Relaxed crystal structures

Fe2Co (I4/mmm), relaxed in r2SCAN:
{"group": "I4/mmm", "cell": {"a": 2.833, "c": 8.613}, "sites": [["Co", "2a", 0, 0, 0], ["Fe", "4e", 0, 0, 0.3367]]}

Fe2Ni (I4/mmm), relaxed in r2SCAN:
{"group": "I4/mmm", "cell": {"a": 2.826, "c": 8.69}, "sites": [["Ni", "2a", 0, 0, 0], ["Fe", "4e", 0, 0, 0.3329]]}

Fe2Ni (P-3m1), relaxed in r2SCAN:
{"group": "P-3m1", "cell": {"a": 4.018, "c": 2.459}, "sites": [["Ni", "1a", 0, 0, 0], ["Fe", "2d", "1/3", "2/3", 0.3356]]}

Fe2Pd (I4/mmm), relaxed in r2SCAN:
{"group": "I4/mmm", "cell": {"a": 2.89, "c": 9.477}, "sites": [["Pd", "2a", 0, 0, 0], ["Fe", "4e", 0, 0, 0.3238]]}

Fe2Pd (Immm), relaxed in r2SCAN:
{"group": "Immm", "cell": {"a": 2.758, "b": 3.197, "c": 9.014}, "sites": [["Pd", "2a", 0, 0, 0], ["Fe", "4i", 0, 0, 0.3254]]}

Fe2Cu (I4/mmm), relaxed in r2SCAN:
{"group": "I4/mmm", "cell": {"a": 2.912, "c": 8.441}, "sites": [["Cu", "2a", 0, 0, 0], ["Fe", "4e", 0, 0, 0.3303]]}

Fe2Rh (I4/mmm), relaxed in r2SCAN:
{"group": "I4/mmm", "cell": {"a": 2.925, "c": 9.016}, "sites": [["Rh", "2a", 0, 0, 0], ["Fe", "4e", 0, 0, 0.3296]]}

Fe2Zn (I4/mmm), relaxed in r2SCAN:
{"group": "I4/mmm", "cell": {"a": 2.981, "c": 8.345}, "sites": [["Zn", "2a", 0, 0, 0], ["Fe", "4e", 0, 0, 0.3234]]}

Fe2Zn (Immm), relaxed in r2SCAN:
{"group": "Immm", "cell": {"a": 2.849, "b": 3.123, "c": 8.326}, "sites": [["Zn", "2a", 0, 0, 0], ["Fe", "4i", 0, 0, 0.3248]]}
